Relaxed structures: P-1 In4Sn3O12(001) on I-42d CuGaS2(110)

2 cells of In4Sn3O12(001) on 2 of CuGaS2(110), with [010] along [1-11]; the film is strained by +3.1% and −0.4% in the plane and −1.4% along its normal. The learned potential PET-MAD placed the film on the substrate, for up to three pairs of terminations. DFT then relaxed up to 6 Å on each side of the interface, with the rest of the substrate held and the rest of the film rigid, and the same atoms of each slab alone.

The interface (24 Cu, 24 Ga, 32 In, 96 O, 48 S and 24 Sn atoms), relaxed in r2SCAN+rVV10:
248
Lattice="6.4373 0 0 2.3081 12.1945 0 0 0 60.48" pbc="T T F"
S 3.248 2.337 7.372
S 7.621 8.434 7.372
S 5.389 5.406 7.696
S 3.324 11.504 7.696
Ga 2.928 0.373 8.217
Cu 5.068 3.237 8.225
Ga 7.301 6.471 8.217
Cu 3.003 9.334 8.225
Cu 2.353 2.87 9.393
Cu 6.726 8.968 9.393
S 6.526 2.283 9.604
S 2.195 5.25 9.571
Ga 4.312 6.092 9.569
S 4.461 8.38 9.604
S 6.568 11.347 9.571
Ga 8.684 12.189 9.569
S 3.263 2.287 11.438
Ga 5.424 3.061 11.448
Cu 7.58 6.093 11.433
S 7.636 8.384 11.438
Ga 3.359 9.158 11.448
Cu 5.516 12.19 11.433
S 5.42 5.346 11.455
S 3.355 11.443 11.455
Cu 0 0 13.324
S 6.467 2.285 13.326
Ga 2.186 3.049 13.324
S 2.218 5.337 13.322
Cu 4.373 6.097 13.324
S 4.402 8.382 13.326
Ga 6.559 9.146 13.324
S 6.59 11.434 13.322
Ga 3.219 0 15.2
S 3.25 2.288 15.201
Cu 5.405 3.049 15.2
S 5.434 5.334 15.198
Ga 1.154 6.097 15.2
S 7.623 8.385 15.201
Cu 3.34 9.146 15.2
S 3.37 11.431 15.198
Ga 0 0 17.075
S 6.469 2.288 17.074
Cu 2.186 3.049 17.075
S 2.216 5.334 17.077
Ga 4.373 6.097 17.075
S 4.404 8.385 17.074
Cu 6.559 9.146 17.075
S 6.588 11.431 17.077
S 3.248 2.285 18.949
S 7.621 8.382 18.949
Cu 3.219 0 18.951
Ga 5.405 3.049 18.951
S 5.436 5.337 18.953
Cu 1.154 6.097 18.951
Ga 3.34 9.146 18.951
S 3.372 11.434 18.953
Cu 0 0 20.827
S 6.467 2.285 20.829
Ga 2.186 3.049 20.827
S 2.218 5.337 20.825
Cu 4.373 6.097 20.827
S 4.402 8.382 20.829
Ga 6.559 9.146 20.827
S 6.59 11.434 20.825
Ga 3.219 0 22.703
S 3.25 2.288 22.704
Cu 5.405 3.049 22.703
S 5.434 5.334 22.701
Ga 1.154 6.097 22.703
S 7.623 8.385 22.704
Cu 3.34 9.146 22.703
S 3.37 11.431 22.701
S 2.273 5.318 24.538
S 6.425 2.271 24.552
Cu 2.15 3.025 24.591
Ga 4.404 6.154 24.557
S 4.442 8.428 24.584
Cu 6.61 9.155 24.614
S 6.566 11.445 24.616
Ga 8.736 12.178 24.578
Ga 5.23 3.053 26.343
S 5.583 5.323 26.345
Cu 1.3 6.134 26.426
Cu 3.201 0.04 26.501
S 7.729 8.409 26.455
S 3.356 11.44 26.476
S 3.09 2.311 26.559
Ga 3.472 9.122 26.565
Cu 5.969 0.162 27.852
Cu 4.327 6.317 27.856
S 6.217 2.373 28.247
S 2.387 5.361 28.268
S 4.565 8.432 28.436
Ga 6.817 9.128 28.442
Ga 1.943 3.132 28.456
S 6.375 11.369 28.456
O 8.004 8.566 29.742
O 2.015 2.345 30.129
In 1.446 6.58 30.285
In 0.591 0.777 30.441
O 6.812 4.789 30.495
O 8.362 11.169 30.659
O 4.785 1.34 30.847
O 5.642 7.214 30.807
Sn 6.393 11.63 31.03
Sn 5.054 5.35 31.281
O 3.058 5.321 31.429
O 4.43 11.704 31.361
In 2.373 9.477 31.738
In 1.477 3.508 31.852
O 6.644 9.884 32.154
O 1.52 7.474 32.315
O 0.496 1.553 32.455
O 5.5 3.818 32.464
Sn 5.936 8.073 32.65
Sn 4.888 1.946 32.77
O 4.017 8.731 32.986
O 2.976 2.628 33.143
O 4.085 0.112 33.16
O 5.101 6.26 33.218
In 1.808 0.124 33.405
In 2.861 6.234 33.45
O 1.382 4.65 33.73
O 2.545 10.719 33.69
In 5.809 4.659 34.536
In 7.001 10.761 34.495
O 6.393 8.648 34.575
O 5.205 2.552 34.689
Sn 2.472 3.281 35.024
Sn 3.617 9.395 34.974
O 1.497 1.369 35.107
O 3.688 4.935 35.135
O 2.638 7.51 35.087
O 4.877 11.008 35.081
O 4.926 0.107 36.102
O 0.7 3.637 36.124
O 6.08 6.205 36.102
O 1.853 9.734 36.124
Sn 6.165 1.735 36.22
Sn 7.319 7.832 36.22
In 2.821 0.349 36.741
O 3.335 2.463 36.665
In 3.975 6.446 36.741
O 4.489 8.56 36.665
O 0.827 0.397 37.492
O 1.982 6.494 37.492
In 6.831 4.885 37.804
In 7.985 10.982 37.804
O 5.695 2.436 38.125
O 4.643 4.951 38.078
O 6.849 8.533 38.125
O 5.797 11.048 38.078
Sn 3.782 3.151 38.56
Sn 4.936 9.248 38.56
O 1.823 3.738 38.939
O 2.977 9.835 38.939
O 3.036 1.31 39.164
O 4.19 7.408 39.164
In 0.797 1.448 39.364
In 1.951 7.545 39.364
O 6.749 5.948 39.688
O 7.903 12.046 39.688
O 4.23 3.894 40.427
O 5.384 9.991 40.427
Sn 4.841 5.915 40.457
Sn 5.995 12.012 40.457
In 1.502 4.478 40.961
In 2.656 10.576 40.961
O 1.647 0.067 41.099
O 0.54 2.505 41.124
O 2.801 6.164 41.099
O 1.694 8.602 41.124
O 3.782 1.292 42.037
O 6.041 4.954 42.017
O 4.936 7.39 42.037
O 7.195 11.051 42.017
In 5.079 2.982 42.173
In 6.233 9.079 42.173
Sn 1.743 1.541 42.681
O 2.345 3.564 42.707
Sn 2.897 7.638 42.681
O 3.499 9.662 42.707
O 6.27 1.512 43.442
O 7.424 7.609 43.442
In 5.786 6.014 43.774
In 6.94 12.111 43.774
O 2.392 0.045 43.974
O 3.546 6.142 43.974
O 4.753 3.723 44.195
O 5.907 9.82 44.195
Sn 2.796 4.305 44.574
Sn 3.95 10.402 44.574
O 7.32 5.018 45.012
O 8.474 11.115 45.012
O 1.929 2.507 45.056
O 3.083 8.604 45.056
In 6.181 2.573 45.328
In 7.335 8.67 45.328
O 4.593 0.966 45.649
O 5.747 7.063 45.649
In 2.598 1.01 46.393
In 3.752 7.108 46.393
O 3.24 4.994 46.469
O 4.394 11.091 46.469
Sn 6.851 5.724 46.915
Sn 8.005 11.821 46.915
O 0.494 1.255 47.033
O 5.875 3.822 47.007
O 1.648 7.353 47.033
O 7.029 9.919 47.007
O 2.874 2.553 48.007
O 5.086 6.082 48.029
O 4.029 8.65 48.007
O 6.24 12.179 48.029
Sn 4.11 4.192 48.14
Sn 5.264 10.29 48.14
O 1.372 4.882 48.487
O 2.526 10.979 48.487
In 0.732 2.809 48.62
In 1.886 8.907 48.62
O 5.191 2.871 49.46
O 6.345 8.969 49.46
In 3.69 1.283 49.682
In 4.844 7.38 49.682
O 1.453 1.256 49.936
O 2.607 7.353 49.936
O 3.64 4.833 50.061
O 4.794 10.931 50.061
Sn 1.744 5.499 50.401
Sn 2.899 11.597 50.401
O 5.082 0.036 50.63
O 6.236 6.133 50.63
O 0.964 3.702 50.889
O 2.118 9.799 50.889
In 5.144 3.999 51.453
In 6.298 10.096 51.453
O 3.422 2.135 51.776
O 4.576 8.232 51.776
Sn 1.423 2.019 51.919
Sn 2.578 8.117 51.919
O 0.835 0.114 52.312
O 1.989 6.211 52.312
In 5.018 0.694 52.689
In 6.172 6.792 52.689
O 6.064 2.458 52.759
O 7.218 8.555 52.759
O 5.046 5.223 53.097
O 6.2 11.32 53.097

The strained slab of P-1 In4Sn3O12(001) alone (32 In, 96 O and 24 Sn atoms), relaxed in r2SCAN+rVV10:
152
Lattice="6.4373 0 0 2.3081 12.1945 0 0 0 38.4" pbc="T T F"
O 1.527 2.272 7.684
O 2.681 8.369 7.684
O 6.951 5.038 8.024
O 8.105 11.136 8.024
In 0.398 0.71 8.083
In 1.552 6.808 8.083
O 4.586 1.28 8.466
O 5.74 7.377 8.466
Sn 5.159 5.474 8.865
Sn 6.313 11.571 8.865
O 3.164 5.354 8.986
O 4.318 11.451 8.987
In 1.445 3.498 9.314
In 2.599 9.595 9.314
O 5.608 3.786 9.888
O 6.762 9.883 9.888
O 0.334 1.342 10.15
O 1.488 7.439 10.15
Sn 4.835 1.989 10.37
Sn 5.989 8.086 10.37
O 2.941 2.649 10.715
O 4.095 8.747 10.715
O 3.977 0.136 10.837
O 5.131 6.233 10.837
In 1.733 0.104 11.086
In 2.888 6.202 11.086
O 1.389 4.609 11.31
O 2.543 10.706 11.31
In 5.849 4.669 12.146
In 7.003 10.767 12.146
O 5.21 2.593 12.289
O 6.364 8.691 12.288
Sn 2.473 3.289 12.626
Sn 3.627 9.386 12.626
O 3.702 4.933 12.75
O 4.856 11.03 12.75
O 1.501 1.399 12.75
O 2.655 7.497 12.75
O 4.932 0.127 13.736
O 6.086 6.224 13.736
O 0.706 3.656 13.758
O 1.86 9.753 13.758
Sn 6.171 1.754 13.854
Sn 7.325 7.851 13.854
O 3.341 2.482 14.3
O 4.495 8.579 14.3
In 2.828 0.368 14.376
In 3.982 6.466 14.376
O 0.834 0.416 15.126
O 1.988 6.513 15.126
In 6.838 4.904 15.439
In 7.992 11.002 15.439
O 4.65 4.97 15.712
O 5.804 11.067 15.712
O 5.702 2.455 15.759
O 6.856 8.552 15.759
Sn 3.788 3.17 16.195
Sn 4.942 9.267 16.195
O 1.829 3.757 16.573
O 2.983 9.854 16.573
O 3.043 1.33 16.798
O 4.197 7.427 16.798
In 0.803 1.467 16.998
In 1.957 7.564 16.998
O 6.755 5.968 17.322
O 7.909 12.065 17.322
O 4.236 3.913 18.062
Sn 4.848 5.934 18.092
O 5.391 10.01 18.062
Sn 6.002 12.031 18.092
In 1.509 4.498 18.596
In 2.663 10.595 18.596
O 1.654 0.086 18.734
O 2.808 6.183 18.734
O 0.546 2.524 18.759
O 1.7 8.621 18.759
O 3.788 1.312 19.671
O 6.047 4.973 19.652
O 4.942 7.409 19.671
O 7.201 11.07 19.652
In 5.085 3.001 19.808
In 6.239 9.099 19.808
Sn 1.749 1.56 20.315
O 2.351 3.583 20.341
Sn 2.904 7.657 20.315
O 3.505 9.681 20.341
O 6.276 1.531 21.077
O 7.431 7.628 21.077
In 5.793 6.033 21.408
In 6.947 12.13 21.408
O 2.398 0.064 21.609
O 3.552 6.161 21.609
O 4.76 3.742 21.83
O 5.914 9.839 21.83
Sn 2.802 4.324 22.209
Sn 3.956 10.421 22.209
O 7.327 5.037 22.647
O 8.481 11.135 22.647
O 1.936 2.526 22.691
O 3.09 8.623 22.691
In 6.188 2.592 22.963
In 7.342 8.69 22.963
O 4.599 0.985 23.284
O 5.753 7.082 23.284
In 2.604 1.03 24.027
In 3.759 7.127 24.027
O 3.247 5.013 24.104
O 4.401 11.111 24.104
Sn 6.857 5.743 24.549
Sn 8.011 11.84 24.549
O 5.882 3.841 24.641
O 7.036 9.938 24.641
O 0.501 1.274 24.668
O 1.655 7.372 24.668
O 2.881 2.572 25.642
O 4.035 8.669 25.642
O 3.938 0.004 25.664
O 5.092 6.101 25.664
Sn 4.116 4.212 25.775
Sn 5.27 10.309 25.775
O 1.378 4.901 26.121
O 2.533 10.999 26.121
In 0.739 2.829 26.254
In 1.893 8.926 26.254
O 5.197 2.891 27.095
O 6.351 8.988 27.095
In 3.697 1.302 27.316
In 4.851 7.4 27.316
O 1.46 1.275 27.57
O 2.614 7.372 27.57
O 3.647 4.852 27.695
O 4.801 10.95 27.695
Sn 1.751 5.519 28.035
Sn 2.905 11.616 28.035
O 5.088 0.055 28.264
O 6.242 6.152 28.264
O 0.97 3.721 28.524
O 2.124 9.818 28.524
In 5.151 4.018 29.087
In 6.305 10.116 29.087
O 3.429 2.154 29.41
O 4.583 8.251 29.41
Sn 1.43 2.038 29.554
Sn 2.584 8.136 29.554
O 0.841 0.133 29.947
O 1.995 6.231 29.947
In 5.025 0.714 30.324
In 6.179 6.811 30.324
O 6.071 2.477 30.394
O 7.225 8.574 30.394
O 5.053 5.242 30.731
O 6.207 11.339 30.731

The interface (24 Cu, 24 Ga, 32 In, 96 O, 48 S and 24 Sn atoms), relaxed in r2SCAN+rVV10:
248
Lattice="6.4373 0 0 2.3081 12.1945 0 0 0 60.48" pbc="T T F"
S 3.248 2.337 7.453
S 7.621 8.434 7.453
S 5.389 5.406 7.778
S 3.324 11.504 7.778
Ga 2.928 0.373 8.298
Cu 5.068 3.237 8.307
Ga 7.301 6.471 8.298
Cu 3.003 9.334 8.307
Cu 2.353 2.87 9.475
Cu 6.726 8.968 9.475
S 6.526 2.283 9.685
S 2.195 5.25 9.653
Ga 4.312 6.092 9.65
S 4.461 8.38 9.685
S 6.568 11.347 9.653
Ga 8.684 12.189 9.65
S 3.263 2.287 11.519
Ga 5.424 3.061 11.529
S 5.42 5.346 11.537
Cu 7.58 6.093 11.515
S 7.636 8.384 11.519
Ga 3.359 9.158 11.529
S 3.355 11.443 11.537
Cu 5.516 12.19 11.515
Cu 0 0 13.405
S 6.467 2.285 13.407
Ga 2.186 3.049 13.405
S 2.218 5.337 13.404
Cu 4.373 6.097 13.405
S 4.402 8.382 13.407
Ga 6.559 9.146 13.405
S 6.59 11.434 13.404
Ga 3.219 0 15.281
S 3.25 2.288 15.283
Cu 5.405 3.049 15.281
S 5.434 5.334 15.279
Ga 1.154 6.097 15.281
S 7.623 8.385 15.283
Cu 3.34 9.146 15.281
S 3.37 11.431 15.279
Ga 0 0 17.157
S 6.469 2.288 17.155
Cu 2.186 3.049 17.157
S 2.216 5.334 17.159
Ga 4.373 6.097 17.157
S 4.404 8.385 17.155
Cu 6.559 9.146 17.157
S 6.588 11.431 17.159
Cu 3.219 0 19.033
S 3.248 2.285 19.031
Ga 5.405 3.049 19.033
S 5.436 5.337 19.034
Cu 1.154 6.097 19.033
S 7.621 8.382 19.031
Ga 3.34 9.146 19.033
S 3.372 11.434 19.034
Cu 0 0 20.908
S 6.467 2.285 20.91
Ga 2.186 3.049 20.908
S 2.218 5.337 20.907
Cu 4.373 6.097 20.908
S 4.402 8.382 20.91
Ga 6.559 9.146 20.908
S 6.59 11.434 20.907
Ga 3.219 0 22.784
S 3.25 2.288 22.786
Cu 5.405 3.049 22.784
S 5.434 5.334 22.782
Ga 1.154 6.097 22.784
S 7.623 8.385 22.786
Cu 3.34 9.146 22.784
S 3.37 11.431 22.782
Ga 6.415 0.012 24.647
S 6.517 2.282 24.636
S 2.309 5.278 24.618
Cu 6.5 9.138 24.627
Ga 4.416 6.135 24.654
S 4.334 8.425 24.667
S 6.565 11.423 24.655
Cu 2.278 2.971 24.795
Cu 3.095 0.12 26.392
S 5.704 5.285 26.368
Ga 5.451 3.004 26.519
S 7.511 8.26 26.475
Ga 3.158 9.185 26.505
Cu 1.423 6.014 26.584
S 3.261 11.504 26.597
S 3.298 2.331 26.758
Cu 4.481 6.258 27.847
Cu 6.077 0.327 28.185
Ga 6.198 9.002 28.178
S 6.384 11.274 28.249
S 6.676 2.518 28.41
S 2.586 5.341 28.401
S 4.078 8.372 28.369
Ga 2.588 3.156 29.004
O 4.146 2.783 30.036
O 6.535 8.74 30.002
O 6.614 5.916 30.226
Sn 5.629 4.198 30.264
O 5.841 0.186 30.379
Sn 7.162 10.581 30.538
O 1.621 3.57 30.676
O 2.733 9.912 30.713
In 2.241 5.709 30.872
In 3.602 11.774 31.115
O 4.298 5.527 31.348
O 5.641 11.838 31.407
In 5.978 7.389 31.626
In 4.8 1.472 31.733
O 1.718 7.32 32.089
O 5.872 3.448 32.174
O 0.809 1.121 32.399
O 7.147 9.851 32.447
Sn 1.457 3.006 32.636
Sn 2.628 9.064 32.598
O 4.548 8.408 32.783
O 3.407 2.506 32.956
O 2.121 4.896 33.107
O 3.461 10.886 33.225
In 4.416 4.752 33.332
In 5.686 10.979 33.456
O 4.952 0.337 33.631
O 6.055 6.31 33.615
Sn 0.434 0.336 34.42
Sn 1.514 6.389 34.438
O 1.089 2.361 34.53
O 2.247 8.362 34.473
In 4.873 7.815 34.907
In 3.759 1.766 34.968
O 3.583 6.111 35.038
O 2.472 0.065 35.095
O 4.714 3.717 35.097
O 5.83 9.771 35.114
O 5.635 1.278 35.992
O 1.456 4.939 36.011
O 6.789 7.375 35.992
O 2.61 11.037 36.011
In 6.597 3.25 36.148
In 7.751 9.347 36.148
O 2.893 2.668 36.681
Sn 3.495 4.691 36.655
O 4.048 8.765 36.681
Sn 4.649 10.788 36.655
O 5.406 4.72 37.417
O 6.56 10.817 37.417
In 5.889 0.218 37.748
In 7.043 6.315 37.748
O 1.692 0.09 37.949
O 2.846 6.187 37.949
O 0.485 2.509 38.169
O 1.639 8.606 38.169
Sn 2.443 1.927 38.548
Sn 3.596 8.024 38.548
O 4.355 1.214 38.986
O 3.309 3.725 39.03
O 5.509 7.311 38.986
O 4.463 9.822 39.03
In 5.494 3.659 39.302
In 6.648 9.756 39.302
O 7.083 5.266 39.624
O 8.237 11.363 39.624
O 1.998 1.238 40.444
In 2.64 5.221 40.367
O 3.152 7.335 40.444
In 3.794 11.319 40.367
Sn 4.825 0.508 40.889
Sn 5.979 6.605 40.889
O 5.8 2.41 40.981
O 4.744 4.976 41.007
O 6.954 8.507 40.981
O 5.898 11.074 41.007
O 0.152 0.15 42.004
O 2.363 3.679 41.981
O 1.306 6.247 42.004
O 3.518 9.776 41.981
Sn 1.124 2.052 42.099
Sn 2.278 8.149 42.099
O 3.954 1.324 42.545
O 5.109 7.421 42.545
In 4.468 3.437 42.621
In 5.622 9.535 42.621
O 6.461 3.39 43.371
O 7.616 9.487 43.371
In 1.612 4.999 43.684
In 2.766 11.096 43.684
O 1.594 1.351 44.005
O 3.8 4.933 43.957
O 2.748 7.448 44.005
O 4.954 11.03 43.957
Sn 3.507 0.636 44.44
Sn 4.661 6.733 44.44
O 5.466 0.049 44.818
O 6.621 6.146 44.818
O 4.253 2.476 45.043
O 5.407 8.573 45.043
In 6.492 2.339 45.243
In 7.646 8.436 45.243
O 1.695 3.935 45.568
O 2.849 10.033 45.568
Sn 3.602 3.969 46.337
O 4.213 5.99 46.307
Sn 4.756 10.066 46.337
O 5.367 12.087 46.307
In 6.941 5.405 46.841
In 8.095 11.503 46.841
O 0.312 1.282 47.004
O 5.642 3.72 46.979
O 1.466 7.379 47.004
O 6.796 9.817 46.979
O 3.507 2.494 47.916
O 2.402 4.93 47.897
O 4.661 8.591 47.916
O 3.557 11.027 47.897
In 2.212 0.784 48.08
In 3.366 6.881 48.08
O 4.837 0.26 48.483
O 5.991 6.357 48.483
Sn 5.569 2.236 48.559
Sn 6.723 8.333 48.559
O 1.026 2.228 49.394
O 2.18 8.326 49.394
In 2.615 3.75 49.588
In 3.77 9.847 49.588
O 4.855 3.776 49.818
O 6.009 9.874 49.818
O 2.557 0.168 50.148
O 3.711 6.265 50.148
Sn 5.63 5.664 50.361
Sn 6.784 11.761 50.361
O 1.147 4.96 50.515
O 2.301 11.057 50.515
O 5.347 1.34 50.822
O 6.501 7.437 50.822
In 1.092 1.093 51.41
In 2.246 7.19 51.41
O 2.731 2.985 51.691
O 3.885 9.082 51.691
In 4.793 3.005 51.961
In 5.947 9.102 51.961
O 5.583 4.953 52.291
O 6.737 11.05 52.291
Sn 1.198 4.324 52.461
Sn 2.352 10.421 52.461
O 6.721 2.593 52.793
O 7.875 8.69 52.793
O 2.239 5.836 53.023
O 3.393 11.933 53.023

The strained slab of P-1 In4Sn3O12(001) alone (32 In, 96 O and 24 Sn atoms), relaxed in r2SCAN+rVV10:
152
Lattice="6.4373 0 0 2.3081 12.1945 0 0 0 38.4" pbc="T T F"
O 4.904 2.775 7.688
O 6.059 8.872 7.688
O 6.84 6.019 7.917
O 7.994 12.116 7.917
Sn 5.935 4.288 8.252
Sn 7.089 10.386 8.252
O 1.544 3.657 8.415
O 2.698 9.755 8.414
In 2.338 5.602 8.747
In 3.492 11.699 8.747
O 4.398 5.621 9.017
O 5.552 11.718 9.017
In 4.883 1.413 9.3
In 6.037 7.51 9.3
O 0.637 1.173 9.882
O 1.791 7.271 9.882
O 5.99 3.662 10.195
O 7.144 9.759 10.195
Sn 1.504 2.948 10.337
Sn 2.658 9.045 10.337
O 3.42 2.35 10.549
O 4.574 8.448 10.549
O 2.27 4.837 10.883
O 3.424 10.934 10.883
In 4.511 4.859 11.119
In 5.665 10.956 11.119
O 4.952 0.284 11.306
O 6.106 6.382 11.306
Sn 0.405 0.291 12.135
Sn 1.559 6.388 12.135
O 1.137 2.258 12.214
O 2.291 8.356 12.214
In 3.761 1.735 12.623
In 4.915 7.832 12.623
O 2.477 0.025 12.781
O 4.703 3.68 12.816
O 3.631 6.122 12.781
O 5.857 9.777 12.816
O 5.655 1.25 13.691
O 1.476 4.912 13.71
O 6.809 7.348 13.691
O 2.63 11.009 13.71
In 6.617 3.222 13.847
In 7.771 9.319 13.847
O 2.914 2.64 14.381
Sn 3.515 4.664 14.354
O 4.068 8.737 14.381
Sn 4.669 10.761 14.354
O 5.426 4.692 15.116
O 6.58 10.79 15.116
In 5.909 0.19 15.447
In 7.063 6.288 15.447
O 1.713 0.062 15.648
O 2.866 6.16 15.648
O 0.505 2.482 15.869
O 1.659 8.579 15.869
Sn 2.463 1.9 16.248
Sn 3.617 7.997 16.248
O 4.375 1.186 16.686
O 3.329 3.698 16.73
O 5.529 7.284 16.686
O 4.483 9.795 16.73
In 5.514 3.631 17.002
In 6.668 9.729 17.002
O 7.103 5.239 17.323
O 8.257 11.336 17.323
O 2.018 1.21 18.143
In 2.66 5.194 18.067
O 3.172 7.307 18.143
In 3.814 11.291 18.067
Sn 4.845 0.48 18.589
Sn 5.999 6.578 18.589
O 5.82 2.382 18.68
O 4.764 4.949 18.707
O 6.974 8.48 18.68
O 5.918 11.046 18.707
O 0.172 0.122 19.703
O 2.384 3.652 19.681
O 1.327 6.22 19.703
O 3.538 9.749 19.681
Sn 1.145 2.024 19.799
Sn 2.299 8.121 19.799
O 3.974 1.296 20.245
O 5.129 7.394 20.245
In 4.488 3.41 20.32
In 5.642 9.507 20.32
O 6.482 3.362 21.071
O 7.636 9.46 21.071
In 1.632 4.971 21.383
In 2.786 11.068 21.383
O 1.614 1.323 21.704
O 3.82 4.905 21.657
O 2.768 7.421 21.704
O 4.974 11.003 21.657
Sn 3.527 0.608 22.139
Sn 4.681 6.705 22.139
O 5.487 0.021 22.518
O 6.641 6.119 22.518
O 4.273 2.449 22.743
O 5.427 8.546 22.743
In 6.513 2.312 22.943
In 7.667 8.409 22.943
O 1.715 3.908 23.267
O 2.869 10.005 23.267
Sn 3.622 3.942 24.037
O 4.234 5.963 24.006
Sn 4.776 10.039 24.037
O 5.388 12.06 24.006
In 6.961 5.378 24.54
In 8.115 11.475 24.54
O 0.332 1.254 24.703
O 5.662 3.692 24.678
O 1.486 7.351 24.703
O 6.816 9.79 24.678
O 3.527 2.467 25.616
O 2.423 4.902 25.596
O 4.681 8.564 25.616
O 3.577 11 25.596
In 2.232 0.756 25.779
In 3.386 6.854 25.779
O 4.857 0.232 26.183
O 6.011 6.33 26.183
Sn 5.589 2.208 26.259
Sn 6.743 8.306 26.259
O 1.046 2.201 27.093
O 2.2 8.298 27.093
In 2.636 3.722 27.288
In 3.79 9.819 27.288
O 4.875 3.749 27.517
O 6.029 9.846 27.517
O 2.577 0.14 27.848
O 3.731 6.237 27.848
Sn 5.65 5.636 28.061
Sn 6.804 11.733 28.061
O 1.167 4.932 28.215
O 2.321 11.029 28.215
O 5.367 1.312 28.522
O 6.521 7.41 28.522
In 1.112 1.066 29.109
In 2.266 7.163 29.109
O 2.751 2.957 29.39
O 3.905 9.055 29.39
In 4.813 2.978 29.66
In 5.968 9.075 29.66
O 5.603 4.926 29.991
O 6.757 11.023 29.991
Sn 1.218 4.296 30.161
Sn 2.373 10.394 30.161
O 6.741 2.565 30.492
O 7.895 8.663 30.492
O 2.259 5.809 30.723
O 3.413 11.906 30.723
